Relaxed structures from a DFT study of these cases:
- triethylaluminium adsorbed on a full inhibitor layer of (dimethylamino)trimethylsilane (bound by SiMe3(NMe2) + H* → SiC3H9* + C2H7N; 0.7 per nm²) on methylated amorphous SiO2 (a model of SiOCH), with 2.8 Si-CH3 and 1.4 OH per nm²
- the reaction O-H* + AlEt3 → O-AlEt2* + C2H6 (AlEt3 = triethylaluminium) at a full inhibitor layer of (dimethylamino)trimethylsilane (bound by SiMe3(NMe2) + H* → SiC3H9* + C2H7N; 0.7 per nm²) on methylated amorphous SiO2 (a model of SiOCH), with 2.8 Si-CH3 and 1.4 OH per nm²
- the reaction O-[C3H9Si]* + AlEt3 → O-AlEt2* + [C3H9Si]Et (AlEt3 = triethylaluminium) at a full inhibitor layer of (dimethylamino)trimethylsilane (bound by SiMe3(NMe2) + H* → SiC3H9* + C2H7N; 0.7 per nm²) on methylated amorphous SiO2 (a model of SiOCH), with 2.8 Si-CH3 and 1.4 OH per nm²

They can include metastable forms and reference structures, such as a clean host or a free molecule. Learned potentials proposed many of the starting structures, and made any amorphous part.

A slab (AlC13H43O56Si30), relaxed in r2SCAN+rVV10 with the first 34 atoms held:
143
Lattice="12.0481 0 0 -0.1842 12.0409 0 0 0 27.5" pbc="T T F"
H 6.495 8.504 6
H 1.397 2.37 6.221
H 5.891 4.253 6.189
H 11.44 11.547 6.235
O 0.269 11.591 6.618
O 0.771 2.226 6.933
O 8.161 3.645 7.092
H 10.633 4.226 7.212
Si 6.606 3.958 7.436
Si 6.571 8.685 7.449
Si 0.771 0.764 7.654
O 7.192 10.182 7.743
H 2.94 4.14 7.884
Si 9.444 3.98 8.027
O 5.941 2.668 8.148
O 7.549 7.546 8.092
O 5.076 8.57 8.086
O 2.237 0.405 8.21
O 6.488 5.182 8.481
O 9.145 0.083 8.704
O 11.695 0.874 8.784
O 9.067 5.368 8.81
O 3.884 10.753 8.875
O 9.703 2.679 8.951
Si 7.654 6.183 8.968
Si 7.948 10.878 9
Si 3.326 0.06 9.347
Si 10.2 1.178 9.301
Si 4.285 9.267 9.312
O 8.806 9.659 9.647
O 2.968 8.441 9.835
O 6.863 11.426 10.101
O 5.329 9.28 10.562
O 2.308 11.819 10.685
Si 3.015 4.299 9.33
O 3.022 5.893 9.468
O 4.473 1.161 9.662
Si 5.364 2.514 9.665
O 4.381 3.742 9.991
O 1.798 3.602 10.148
O 7.322 6.46 10.52
Si 2.85 7.023 10.579
O 6.545 2.625 10.786
O 10.328 1.087 10.906
Si 9.205 9.493 11.215
O 1.406 6.788 11.281
O 10.669 10.073 11.499
O 11.735 3.254 11.553
O 4.134 7.037 11.586
Si 1.306 3.32 11.669
O 9.039 7.976 11.718
Si 7.081 11.467 11.712
Si 10.466 2.334 11.932
O 9.04 3.154 11.853
Si 4.991 8.389 11.915
Si 7.576 2.42 12.02
Si 7.705 7.083 11.955
Si 2.019 0.302 12.136
O 7.912 0.847 12.073
O 8.158 10.347 12.093
O 1.983 1.934 12.21
O 0.34 11.833 12.387
O 6.428 7.949 12.511
O 1.705 4.58 12.638
O 5.842 11.251 12.738
Si 1.168 6.124 12.752
Si 11.407 10.637 12.824
O 4.031 9.249 12.893
O 8.048 5.959 13.035
O 2.796 11.635 13.244
O 0.211 9.364 13.337
O 10.735 1.841 13.432
O 11.718 6.111 13.375
O 7.04 2.794 13.5
O 1.934 7.201 13.716
H 9.255 3.866 13.783
Si 3.358 10.28 13.932
O 10.364 11.291 13.896
Si 1.12 8.482 14.351
Si 5.99 11.262 14.392
Si 10.273 0.747 14.534
Si 8.523 5.762 14.587
H 7.053 9.121 14.612
H 8.283 10.374 14.605
O 9.151 4.251 14.662
O 8.715 1.069 14.845
O 2.26 9.519 14.84
O 6.179 0.75 14.864
Si 7.312 1.918 14.885
Si 11.332 6.456 14.962
O 9.745 6.783 14.969
C 7.295 10.119 14.981
O 4.531 10.71 14.996
H 6.219 5.602 15.433
O 0.091 7.829 15.41
C 7.139 6.106 15.728
H 6.944 7.179 15.711
H 11.471 4.134 15.762
H 4.761 7.967 15.797
O 11.142 0.922 15.857
H 0.909 5.045 16.103
C 11.866 5.099 16.08
H 7.322 10.09 16.069
H 6.085 3.447 16.303
C 7 2.862 16.42
H 7.809 3.526 16.701
H 7.367 5.841 16.761
H 2.522 7.588 16.921
C 4.616 8.228 16.855
Al 4.378 10.19 17.036
H 2.162 11.561 16.964
H 11.529 5.294 17.101
H 6.829 2.148 17.227
H 6.47 11.804 17.201
H 3.654 6.295 17.302
H 5.55 7.928 17.346
C 3.473 7.37 17.415
H 1.91 9.902 17.427
H -0.156 10.445 17.363
H 10.124 10.437 17.408
Si 11.144 0.702 17.508
C 2.573 10.759 17.589
H 1.478 1.387 17.68
C 11.02 10.912 17.821
H 8.692 0.848 17.888
H 0.375 2.742 17.939
C 5.86 11.218 17.896
H 9.447 2.445 18.004
C 0.538 1.681 18.147
C 9.575 1.386 18.238
H 7.328 9.611 18.188
H 3.314 7.556 18.481
H 5.377 11.974 18.53
C 6.78 10.356 18.774
H 11.044 10.688 18.891
C 2.514 11.161 19.069
H 0.652 1.567 19.227
H 3.238 0.052 19.257
H 9.604 1.29 19.327
H 7.526 10.945 19.319
H 1.491 11.305 19.43
H 6.211 9.794 19.521
H 2.969 10.401 19.713

A slab (AlC13H43O56Si30), relaxed in r2SCAN+rVV10 with the first 34 atoms held:
143
Lattice="12.0481 0 0 -0.1842 12.0409 0 0 0 27.5" pbc="T T F"
H 6.495 8.504 6
H 1.397 2.37 6.221
H 5.891 4.253 6.189
H 11.44 11.547 6.235
O 0.269 11.591 6.618
O 0.771 2.226 6.933
O 8.161 3.645 7.092
H 10.633 4.226 7.212
Si 6.606 3.958 7.436
Si 6.571 8.685 7.449
Si 0.771 0.764 7.654
O 7.192 10.182 7.743
H 2.94 4.14 7.884
Si 9.444 3.98 8.027
O 5.941 2.668 8.148
O 7.549 7.546 8.092
O 5.076 8.57 8.086
O 2.237 0.405 8.21
O 6.488 5.182 8.481
O 9.145 0.083 8.704
O 11.695 0.874 8.784
O 9.067 5.368 8.81
O 3.884 10.753 8.875
O 9.703 2.679 8.951
Si 7.654 6.183 8.968
Si 7.948 10.878 9
Si 3.326 0.06 9.347
Si 10.2 1.178 9.301
Si 4.285 9.267 9.312
O 8.806 9.659 9.647
O 2.968 8.441 9.835
O 6.863 11.426 10.101
O 5.329 9.28 10.562
O 2.308 11.819 10.685
Si 3.013 4.298 9.332
O 3.007 5.894 9.465
O 4.472 1.163 9.662
Si 5.365 2.514 9.669
O 4.383 3.746 9.988
O 1.801 3.602 10.156
O 7.323 6.462 10.518
Si 2.845 7.022 10.579
O 6.533 2.616 10.808
O 10.326 1.093 10.905
Si 9.213 9.492 11.211
O 1.407 6.796 11.294
O 11.73 3.259 11.549
O 10.675 10.086 11.48
O 4.137 7.026 11.576
Si 1.302 3.321 11.675
O 9.04 7.976 11.719
Si 7.086 11.459 11.71
Si 10.459 2.341 11.931
O 9.025 3.151 11.872
Si 4.981 8.385 11.909
Si 7.568 2.402 12.042
Si 7.7 7.089 11.952
Si 2.048 0.304 12.147
O 7.923 0.834 12.073
O 8.166 10.343 12.087
O 1.989 1.937 12.216
O 0.372 11.825 12.403
O 6.421 7.953 12.504
O 1.689 4.584 12.648
O 5.849 11.241 12.738
Si 1.159 6.132 12.763
Si 11.425 10.631 12.806
O 3.997 9.235 12.871
O 8.025 5.967 13.04
O 0.218 9.341 13.29
O 2.847 11.652 13.253
O 10.742 1.84 13.423
O 11.703 6.13 13.372
O 7.036 2.73 13.537
O 1.928 7.202 13.738
H 9.212 3.884 13.806
Si 3.375 10.275 13.938
O 10.389 11.281 13.887
Si 1.113 8.496 14.345
H 7.207 9.093 14.392
Si 6.038 11.185 14.389
Si 10.313 0.737 14.527
Si 8.489 5.789 14.597
H 8.361 10.399 14.594
O 9.118 4.279 14.682
O 2.23 9.564 14.833
O 6.235 0.653 14.935
O 8.759 1.042 14.867
Si 7.337 1.854 14.92
C 7.377 10.048 14.89
Si 11.302 6.49 14.953
O 9.712 6.812 14.965
O 4.598 10.589 14.992
O 0.057 7.866 15.392
H 6.208 5.53 15.473
C 7.088 6.119 15.734
H 6.811 7.174 15.675
O 11.221 0.922 15.816
H 11.419 4.177 15.778
H 3.827 7.725 15.897
H 7.362 9.886 15.964
H 0.88 5.066 16.07
C 11.838 5.138 16.076
H 6.117 3.349 16.397
C 7.06 2.804 16.459
H 7.86 3.501 16.684
H 7.346 5.91 16.773
H 2.521 11.674 16.776
C 3.915 8.072 16.935
H 1.691 1.667 17.104
H 11.532 5.351 17.103
Al 4.444 9.978 17.078
H 7.568 11.557 17.222
H 4.856 0.958 17.304
H 6.971 2.092 17.282
H 4.73 7.473 17.362
H 1.778 8.36 17.353
H 0.199 10.673 17.431
Si 11.427 0.89 17.462
H 2.316 6.706 17.616
C 3.195 11.415 17.604
H 0.672 2.966 17.732
C 2.619 7.755 17.699
H 6.762 9.142 17.743
H 10.499 10.591 17.684
C 0.894 1.9 17.81
C 11.405 11.144 17.946
H 9.868 2.734 17.951
C 6.197 10.043 18.019
C 4.149 0.621 18.067
H 9.031 1.181 18.08
C 7.158 11.222 18.18
H 3.507 1.472 18.305
C 9.967 1.697 18.284
H 2.532 11.073 18.409
H 6.846 0.046 18.624
H 1.278 1.709 18.814
H 2.731 7.967 18.767
H 8.014 10.981 18.821
H 4.733 0.405 18.965
H 5.81 9.786 19.022
H 11.568 11.027 19.02
H 10.107 1.712 19.369

A slab (AlC13H43O56Si30), relaxed in r2SCAN+rVV10 with the first 34 atoms held:
143
Lattice="12.0481 0 0 -0.1842 12.0409 0 0 0 27.5" pbc="T T F"
H 6.495 8.504 6
H 1.397 2.37 6.221
H 5.891 4.253 6.189
H 11.44 11.547 6.235
O 0.269 11.591 6.618
O 0.771 2.226 6.933
O 8.161 3.645 7.092
H 10.633 4.226 7.212
Si 6.606 3.958 7.436
Si 6.571 8.685 7.449
Si 0.771 0.764 7.654
O 7.192 10.182 7.743
H 2.94 4.14 7.884
Si 9.444 3.98 8.027
O 5.941 2.668 8.148
O 7.549 7.546 8.092
O 5.076 8.57 8.086
O 2.237 0.405 8.21
O 6.488 5.182 8.481
O 9.145 0.083 8.704
O 11.695 0.874 8.784
O 9.067 5.368 8.81
O 3.884 10.753 8.875
O 9.703 2.679 8.951
Si 7.654 6.183 8.968
Si 7.948 10.878 9
Si 3.326 0.06 9.347
Si 10.2 1.178 9.301
Si 4.285 9.267 9.312
O 8.806 9.659 9.647
O 2.968 8.441 9.835
O 6.863 11.426 10.101
O 5.329 9.28 10.562
O 2.308 11.819 10.685
Si 3.013 4.298 9.332
O 3.014 5.894 9.469
O 4.473 1.162 9.662
Si 5.366 2.514 9.667
O 4.381 3.743 9.991
O 1.799 3.601 10.152
O 7.32 6.46 10.519
Si 2.847 7.024 10.581
O 6.544 2.623 10.792
O 10.327 1.09 10.907
Si 9.21 9.49 11.213
O 1.404 6.79 11.289
O 10.676 10.069 11.491
O 11.734 3.254 11.558
O 4.134 7.034 11.584
Si 1.306 3.319 11.674
O 9.04 7.973 11.718
Si 7.086 11.465 11.71
Si 10.467 2.333 11.94
O 9.039 3.152 11.867
Si 4.987 8.39 11.914
Si 7.575 2.415 12.028
Si 7.702 7.085 11.954
Si 2.028 0.301 12.141
O 7.917 0.844 12.073
O 8.164 10.346 12.09
O 1.987 1.934 12.214
O 0.348 11.831 12.389
O 6.425 7.953 12.508
O 1.699 4.581 12.645
O 5.843 11.251 12.73
Si 1.164 6.126 12.759
Si 11.415 10.632 12.816
O 4.02 9.246 12.889
O 8.032 5.964 13.041
O 0.222 9.359 13.326
O 2.807 11.636 13.251
O 10.745 1.835 13.438
O 11.712 6.116 13.378
O 7.036 2.775 13.51
O 1.933 7.197 13.729
H 9.219 3.883 13.804
Si 3.363 10.278 13.94
O 10.366 11.281 13.887
Si 1.121 8.484 14.354
Si 6.012 11.24 14.383
Si 10.284 0.734 14.536
H 7.11 9.112 14.498
Si 8.499 5.786 14.598
H 8.317 10.382 14.607
O 9.12 4.272 14.683
O 2.256 9.526 14.849
O 6.197 0.72 14.882
O 8.728 1.064 14.851
Si 7.318 1.9 14.895
C 7.323 10.089 14.936
Si 11.316 6.469 14.962
O 9.728 6.803 14.966
O 4.56 10.679 14.99
H 6.198 5.608 15.448
O 0.078 7.842 15.406
C 7.107 6.138 15.735
H 6.887 7.207 15.709
H 11.427 4.153 15.776
O 11.156 0.887 15.858
H 4.386 7.957 15.921
H 7.32 9.995 16.02
H 0.881 5.043 16.101
C 11.838 5.113 16.086
H 6.085 3.421 16.318
C 7.006 2.845 16.431
H 7.812 3.518 16.703
H 7.344 5.884 16.77
H 1.974 11.189 16.892
C 4.341 8.282 16.971
H 11.512 5.321 17.108
Al 4.422 10.265 17.051
H 6.849 2.131 17.241
H 2.173 8.077 17.248
H 6.636 11.691 17.22
H 3.319 0.355 17.398
H 5.241 7.857 17.432
H 0.013 10.48 17.385
Si 11.174 0.688 17.513
H 3.051 6.566 17.482
H 10.3 10.371 17.491
C 2.848 11.343 17.531
C 3.105 7.651 17.631
H 1.464 1.484 17.726
H 0.296 2.808 17.836
H 8.71 0.692 17.885
C 11.178 10.911 17.859
C 6.042 11.07 17.901
H 9.38 2.326 18.008
H 7.412 9.352 17.989
C 0.496 1.775 18.133
C 9.564 1.275 18.238
H 5.633 11.792 18.623
H 3.102 7.822 18.711
C 6.962 10.098 18.652
H 11.253 10.72 18.932
C 2.475 11.101 19.002
H 0.564 1.751 19.223
H 2.103 10.084 19.155
H 7.787 10.602 19.169
H 9.597 1.177 19.326
H 6.408 9.533 19.407
H 1.701 11.78 19.37
H 3.34 11.226 19.662

A slab (C7H28O56Si30), relaxed in r2SCAN+rVV10 with the first 34 atoms held:
121
Lattice="12.0481 0 0 -0.1842 12.0409 0 0 0 27.5" pbc="T T F"
H 6.495 8.504 6
H 1.397 2.37 6.221
H 5.891 4.253 6.189
H 11.44 11.547 6.235
O 0.269 11.591 6.618
O 0.771 2.226 6.933
O 8.161 3.645 7.092
H 10.633 4.226 7.212
Si 6.606 3.958 7.436
Si 6.571 8.685 7.449
Si 0.771 0.764 7.654
O 7.192 10.182 7.743
H 2.94 4.14 7.884
Si 9.444 3.98 8.027
O 5.941 2.668 8.148
O 7.549 7.546 8.092
O 5.076 8.57 8.086
O 2.237 0.405 8.21
O 6.488 5.182 8.481
O 9.145 0.083 8.704
O 11.695 0.874 8.784
O 9.067 5.368 8.81
O 3.884 10.753 8.875
O 9.703 2.679 8.951
Si 7.654 6.183 8.968
Si 7.948 10.878 9
Si 3.326 0.06 9.347
Si 10.2 1.178 9.301
Si 4.285 9.267 9.312
O 8.806 9.659 9.647
O 2.968 8.441 9.835
O 6.863 11.426 10.101
O 5.329 9.28 10.562
O 2.308 11.819 10.685
Si 3.018 4.298 9.33
O 3.015 5.893 9.466
O 4.472 1.164 9.662
Si 5.367 2.513 9.669
O 4.386 3.746 9.99
O 1.806 3.596 10.148
O 7.306 6.461 10.517
Si 2.848 7.023 10.577
O 6.536 2.621 10.808
O 10.325 1.09 10.904
Si 9.201 9.482 11.213
O 1.404 6.789 11.281
O 11.727 3.268 11.531
O 10.677 10.031 11.487
O 4.133 7.032 11.582
Si 1.298 3.315 11.663
O 9.019 7.967 11.718
Si 7.092 11.468 11.715
Si 10.466 2.343 11.92
O 9.036 3.16 11.864
Si 4.968 8.4 11.917
Si 7.578 2.411 12.034
Si 7.675 7.09 11.951
Si 2.003 0.293 12.133
O 7.937 0.845 12.066
O 8.171 10.347 12.097
O 1.961 1.927 12.213
O 0.315 11.827 12.34
O 6.408 7.961 12.517
O 1.689 4.574 12.639
Si 1.157 6.121 12.746
O 5.861 11.27 12.743
Si 11.422 10.612 12.797
O 3.978 9.248 12.868
O 8.008 5.965 13.036
O 0.244 9.357 13.321
O 2.737 11.615 13.261
O 10.761 1.838 13.411
O 11.698 6.117 13.355
O 7.07 2.758 13.535
O 1.927 7.176 13.729
H 9.206 3.883 13.76
O 10.386 11.26 13.881
Si 3.353 10.278 13.956
Si 1.128 8.473 14.354
Si 5.963 11.247 14.408
Si 10.328 0.725 14.5
O 9.151 4.276 14.641
Si 8.5 5.775 14.579
H 7.104 9.127 14.65
H 8.281 10.426 14.764
O 6.23 0.725 14.934
O 8.781 1.034 14.851
Si 7.374 1.872 14.91
Si 11.307 6.459 14.938
O 2.263 9.495 14.879
O 4.53 10.712 14.949
O 9.718 6.798 14.965
C 7.274 10.13 15.044
H 6.227 5.483 15.436
O 0.076 7.822 15.396
H 11.444 4.129 15.718
C 7.095 6.078 15.722
H 6.811 7.131 15.667
O 11.249 0.909 15.791
C 11.834 5.091 16.05
H 0.878 5.039 16.076
H 7.203 10.087 16.135
C 7.192 2.791 16.487
H 6.275 3.381 16.492
H 8.036 3.438 16.704
H 7.346 5.856 16.76
H 11.033 10.055 16.778
H 0.688 10.503 16.858
H 11.489 5.272 17.07
H 7.106 2.045 17.28
C 11.763 10.652 17.331
Si 11.479 0.409 17.353
H 1.702 1.359 17.445
H 9.07 0.094 17.828
C 0.795 1.461 18.047
H 0.516 2.517 18.055
C 9.883 0.67 18.279
H 9.591 1.723 18.267
H 11.823 10.243 18.343
H 1.04 1.169 19.07
H 9.972 0.358 19.323

A slab (C7H28O56Si30), relaxed in r2SCAN+rVV10 with the first 34 atoms held:
121
Lattice="12.0481 0 0 -0.1842 12.0409 0 0 0 27.5" pbc="T T F"
H 6.495 8.504 6
H 1.397 2.37 6.221
H 5.891 4.253 6.189
H 11.44 11.547 6.235
O 0.269 11.591 6.618
O 0.771 2.226 6.933
O 8.161 3.645 7.092
H 10.633 4.226 7.212
Si 6.606 3.958 7.436
Si 6.571 8.685 7.449
Si 0.771 0.764 7.654
O 7.192 10.182 7.743
H 2.94 4.14 7.884
Si 9.444 3.98 8.027
O 5.941 2.668 8.148
O 7.549 7.546 8.092
O 5.076 8.57 8.086
O 2.237 0.405 8.21
O 6.488 5.182 8.481
O 9.145 0.083 8.704
O 11.695 0.874 8.784
O 9.067 5.368 8.81
O 3.884 10.753 8.875
O 9.703 2.679 8.951
Si 7.654 6.183 8.968
Si 7.948 10.878 9
Si 3.326 0.06 9.347
Si 10.2 1.178 9.301
Si 4.285 9.267 9.312
O 8.806 9.659 9.647
O 2.968 8.441 9.835
O 6.863 11.426 10.101
O 5.329 9.28 10.562
O 2.308 11.819 10.685
Si 3.017 4.299 9.331
O 3.015 5.894 9.468
O 4.473 1.164 9.663
Si 5.368 2.514 9.671
O 4.384 3.744 9.991
O 1.802 3.607 10.155
O 7.303 6.467 10.514
Si 2.85 7.023 10.58
O 6.539 2.63 10.81
O 10.325 1.086 10.904
Si 9.202 9.482 11.212
O 1.409 6.788 11.291
O 11.728 3.255 11.547
O 10.681 10.031 11.472
O 4.135 7.033 11.584
Si 1.299 3.317 11.669
O 9.02 7.968 11.72
Si 7.092 11.467 11.715
Si 10.472 2.324 11.937
O 9.046 3.15 11.883
Si 7.674 7.093 11.949
Si 4.97 8.401 11.917
Si 7.58 2.412 12.039
Si 2.006 0.298 12.13
O 7.933 0.847 12.058
O 8.175 10.35 12.097
O 1.973 1.932 12.213
O 0.314 11.841 12.332
O 6.409 7.966 12.517
O 1.678 4.573 12.654
O 5.864 11.27 12.747
Si 1.153 6.122 12.756
Si 11.435 10.609 12.776
O 3.978 9.25 12.866
O 7.996 5.959 13.026
O 0.288 9.361 13.265
O 2.736 11.619 13.259
O 10.776 1.808 13.425
O 11.691 6.135 13.356
O 7.072 2.756 13.542
H 9.214 3.892 13.738
O 1.926 7.17 13.747
O 10.404 11.232 13.877
Si 3.356 10.282 13.952
Si 1.133 8.485 14.336
Si 5.963 11.248 14.413
Si 10.326 0.687 14.509
O 9.18 4.289 14.619
Si 8.496 5.774 14.567
H 7.076 9.118 14.663
O 8.772 0.995 14.813
H 8.275 10.399 14.763
O 6.222 0.728 14.939
Si 7.384 1.856 14.907
Si 11.285 6.508 14.929
O 9.693 6.826 14.944
O 2.265 9.5 14.875
O 4.526 10.719 14.95
C 7.264 10.121 15.05
H 1.355 2.68 15.232
H 2.323 1.206 15.283
H 6.237 5.424 15.432
O 0.047 7.88 15.37
C 7.09 6.041 15.717
H 6.779 7.086 15.665
H 11.382 4.214 15.79
O 11.165 0.829 15.851
C 1.76 1.913 15.897
H 0.85 5.091 16.088
C 11.809 5.173 16.078
H 7.201 10.086 16.14
C 7.266 2.759 16.499
H 2.473 2.4 16.567
H 6.339 3.328 16.569
H 8.109 3.419 16.677
H 1.111 10.797 16.659
H 7.35 5.823 16.753
Si 0.407 1.061 16.856
H 11.489 5.407 17.096
H 7.244 1.999 17.284
C 0.785 11.444 17.476
H 11.472 3.062 17.948
H -0.014 10.931 18.015
H 1.633 11.554 18.157
C 11.85 2.095 18.28
H 11.043 1.581 18.807
H 0.605 2.277 18.999

A slab (AlC13H43O56Si30), relaxed in r2SCAN+rVV10 with the first 34 atoms held:
143
Lattice="12.0481 0 0 -0.1842 12.0409 0 0 0 27.5" pbc="T T F"
H 6.495 8.504 6
H 1.397 2.37 6.221
H 5.891 4.253 6.189
H 11.44 11.547 6.235
O 0.269 11.591 6.618
O 0.771 2.226 6.933
O 8.161 3.645 7.092
H 10.633 4.226 7.212
Si 6.606 3.958 7.436
Si 6.571 8.685 7.449
Si 0.771 0.764 7.654
O 7.192 10.182 7.743
H 2.94 4.14 7.884
Si 9.444 3.98 8.027
O 5.941 2.668 8.148
O 7.549 7.546 8.092
O 5.076 8.57 8.086
O 2.237 0.405 8.21
O 6.488 5.182 8.481
O 9.145 0.083 8.704
O 11.695 0.874 8.784
O 9.067 5.368 8.81
O 3.884 10.753 8.875
O 9.703 2.679 8.951
Si 7.654 6.183 8.968
Si 7.948 10.878 9
Si 3.326 0.06 9.347
Si 10.2 1.178 9.301
Si 4.285 9.267 9.312
O 8.806 9.659 9.647
O 2.968 8.441 9.835
O 6.863 11.426 10.101
O 5.329 9.28 10.562
O 2.308 11.819 10.685
Si 3.017 4.299 9.324
O 3.041 5.896 9.432
O 4.469 1.162 9.657
Si 5.36 2.513 9.665
O 4.376 3.74 9.991
O 1.796 3.621 10.149
O 7.315 6.437 10.522
Si 2.859 7.013 10.55
O 6.519 2.618 10.801
O 10.312 1.094 10.912
O 1.394 6.782 11.208
Si 9.183 9.481 11.223
O 11.709 3.258 11.513
O 10.648 10.055 11.527
O 4.134 7.015 11.567
Si 1.274 3.321 11.653
O 9.006 7.963 11.729
Si 7.081 11.482 11.712
O 9.008 3.175 11.773
Si 10.423 2.372 11.918
Si 4.974 8.381 11.906
Si 7.569 2.45 12.026
Si 7.682 7.049 11.962
Si 1.995 0.299 12.127
O 7.886 0.866 12.118
O 8.156 10.358 12.099
O 1.961 1.939 12.207
O 0.296 11.869 12.355
O 6.411 7.935 12.507
O 1.617 4.597 12.634
Si 1.1 6.151 12.672
O 5.827 11.231 12.7
Si 11.363 10.689 12.828
O 3.975 9.215 12.862
O 7.997 5.911 13.058
O 11.616 6.214 13.215
O 2.727 11.586 13.239
O 10.698 1.922 13.439
O 0.175 9.446 13.407
O 7.057 2.864 13.51
O 1.868 7.206 13.657
Si 3.355 10.253 13.94
O 10.323 11.379 13.89
H 4.206 3.8 14.342
Si 1.097 8.49 14.335
Si 5.948 11.259 14.358
Si 10.246 0.834 14.546
H 7.31 9.255 14.557
H 2.591 3.191 14.664
Si 8.287 6.034 14.668
O 6.172 0.759 14.8
Si 11.186 6.542 14.78
O 9.632 6.992 14.805
H 8.302 10.663 14.838
O 8.715 1.207 14.934
Si 7.255 1.961 14.877
O 2.268 9.464 14.867
O 4.537 10.69 14.929
H 6.37 7.601 15.033
C 7.32 10.238 15.025
C 3.548 3.43 15.131
H 1.847 0.074 15.321
H 5.979 5.922 15.307
H 11.239 4.121 15.439
O 8.712 4.654 15.401
O 0.055 7.784 15.36
H 3.97 2.494 15.499
C 6.751 6.681 15.469
H 0.71 4.956 15.7
C 11.671 5.061 15.787
O 11.128 0.973 15.881
H 3.016 5.409 15.854
H 11.011 9.938 16.002
H 7.186 10.111 16.102
H 6.428 3.859 16.232
C 3.379 4.454 16.245
C 1.746 0.202 16.398
C 6.756 2.841 16.425
H 6.859 6.827 16.544
H 2.118 1.202 16.638
H 4.321 4.657 16.759
H 5.924 2.289 16.866
H 11.516 5.195 16.866
H 2.214 11.515 16.885
Si 12.027 0.066 16.95
H 2.668 4.111 17.001
C 11.123 10.391 16.985
Al 9.252 4.698 17.057
H 7.559 2.852 17.16
H 8.996 7.263 17.412
H 10.126 10.433 17.435
H 9.686 2.207 17.557
H 11.727 9.715 17.594
C 9.758 3.144 18.114
C 9.166 6.394 18.052
H 10.829 3.265 18.316
H 11.275 6.903 18.327
C 11.938 0.732 18.687
H 8.279 6.33 18.699
H 0.308 1.735 18.779
C 10.401 6.647 18.932
H 10.926 0.743 19.093
H 0.492 0.068 19.315
H 7.954 2.829 19.325
C 9.018 3.047 19.456
H 10.67 5.774 19.534
H 10.248 7.478 19.626
H 9.08 3.98 20.023
H 9.427 2.26 20.096

A slab (AlC11H37O56Si30), relaxed in r2SCAN+rVV10 with the first 34 atoms held:
135
Lattice="12.0481 0 0 -0.1842 12.0409 0 0 0 27.5" pbc="T T F"
H 6.495 8.504 6
H 1.397 2.37 6.221
H 5.891 4.253 6.189
H 11.44 11.547 6.235
O 0.269 11.591 6.618
O 0.771 2.226 6.933
O 8.161 3.645 7.092
H 10.633 4.226 7.212
Si 6.606 3.958 7.436
Si 6.571 8.685 7.449
Si 0.771 0.764 7.654
O 7.192 10.182 7.743
H 2.94 4.14 7.884
Si 9.444 3.98 8.027
O 5.941 2.668 8.148
O 7.549 7.546 8.092
O 5.076 8.57 8.086
O 2.237 0.405 8.21
O 6.488 5.182 8.481
O 9.145 0.083 8.704
O 11.695 0.874 8.784
O 9.067 5.368 8.81
O 3.884 10.753 8.875
O 9.703 2.679 8.951
Si 7.654 6.183 8.968
Si 7.948 10.878 9
Si 3.326 0.06 9.347
Si 10.2 1.178 9.301
Si 4.285 9.267 9.312
O 8.806 9.659 9.647
O 2.968 8.441 9.835
O 6.863 11.426 10.101
O 5.329 9.28 10.562
O 2.308 11.819 10.685
Si 3.019 4.3 9.324
O 3.048 5.897 9.425
O 4.469 1.162 9.657
Si 5.36 2.512 9.662
O 4.378 3.74 9.991
O 1.801 3.627 10.158
O 7.32 6.435 10.524
Si 2.862 7.011 10.547
O 6.525 2.614 10.79
O 10.316 1.098 10.913
O 1.398 6.769 11.204
Si 9.184 9.484 11.224
O 11.717 3.261 11.522
O 10.646 10.065 11.533
O 4.137 7.013 11.563
Si 1.282 3.323 11.663
O 9.01 7.965 11.73
Si 7.081 11.483 11.712
O 9.01 3.178 11.77
Si 10.426 2.378 11.918
Si 4.976 8.379 11.905
Si 7.571 2.451 12.018
Si 7.686 7.05 11.963
Si 1.998 0.298 12.129
O 7.888 0.867 12.118
O 8.155 10.358 12.099
O 1.967 1.938 12.211
O 0.3 11.87 12.37
O 6.413 7.935 12.505
O 1.631 4.595 12.648
Si 1.109 6.149 12.675
O 5.828 11.228 12.697
Si 11.354 10.699 12.84
O 3.978 9.21 12.864
O 8.003 5.918 13.066
O 11.626 6.208 13.221
O 2.738 11.585 13.233
O 10.691 1.933 13.443
O 0.152 9.452 13.431
O 7.043 2.871 13.492
O 1.87 7.222 13.644
Si 3.359 10.252 13.939
O 10.309 11.397 13.894
Si 1.095 8.495 14.338
Si 5.95 11.259 14.356
Si 10.228 0.852 14.552
H 7.331 9.266 14.567
Si 8.298 6.039 14.674
O 6.168 0.76 14.79
Si 11.202 6.53 14.789
O 9.649 6.983 14.817
H 8.305 10.684 14.847
O 8.7 1.242 14.943
Si 7.231 1.979 14.867
O 2.265 9.472 14.865
O 4.542 10.685 14.928
H 6.373 7.593 14.988
C 7.327 10.25 15.029
H 1.814 0.064 15.263
H 11.248 4.107 15.41
O 8.707 4.649 15.399
H 6.013 5.943 15.426
O 0.07 7.771 15.37
C 6.782 6.719 15.486
H 0.721 4.931 15.705
C 11.682 5.037 15.784
O 11.105 0.986 15.891
H 11.034 9.963 16.001
H 7.187 10.128 16.106
H 6.48 3.933 16.203
C 1.743 0.262 16.332
C 6.657 2.876 16.38
H 2.087 1.289 16.491
H 6.937 6.959 16.538
H 5.715 2.415 16.683
H 2.252 11.632 16.842
Si 12.045 0.096 16.937
H 11.506 5.15 16.861
C 11.182 10.405 16.985
Al 9.221 4.653 17.063
H 7.353 2.762 17.21
H 9.022 7.218 17.441
H 9.527 2.138 17.526
H 10.207 10.416 17.483
H 11.831 9.734 17.553
C 9.665 3.063 18.089
C 9.18 6.341 18.074
H 10.746 3.12 18.265
H 11.294 6.828 18.346
C 11.979 0.755 18.677
H 8.293 6.287 18.723
H 0.357 1.754 18.773
C 10.421 6.572 18.953
H 10.97 0.77 19.089
H 0.532 0.083 19.298
H 7.875 2.846 19.343
C 8.953 2.994 19.449
H 10.685 5.69 19.543
H 10.278 7.398 19.656
H 9.087 3.912 20.027
H 9.326 2.172 20.067
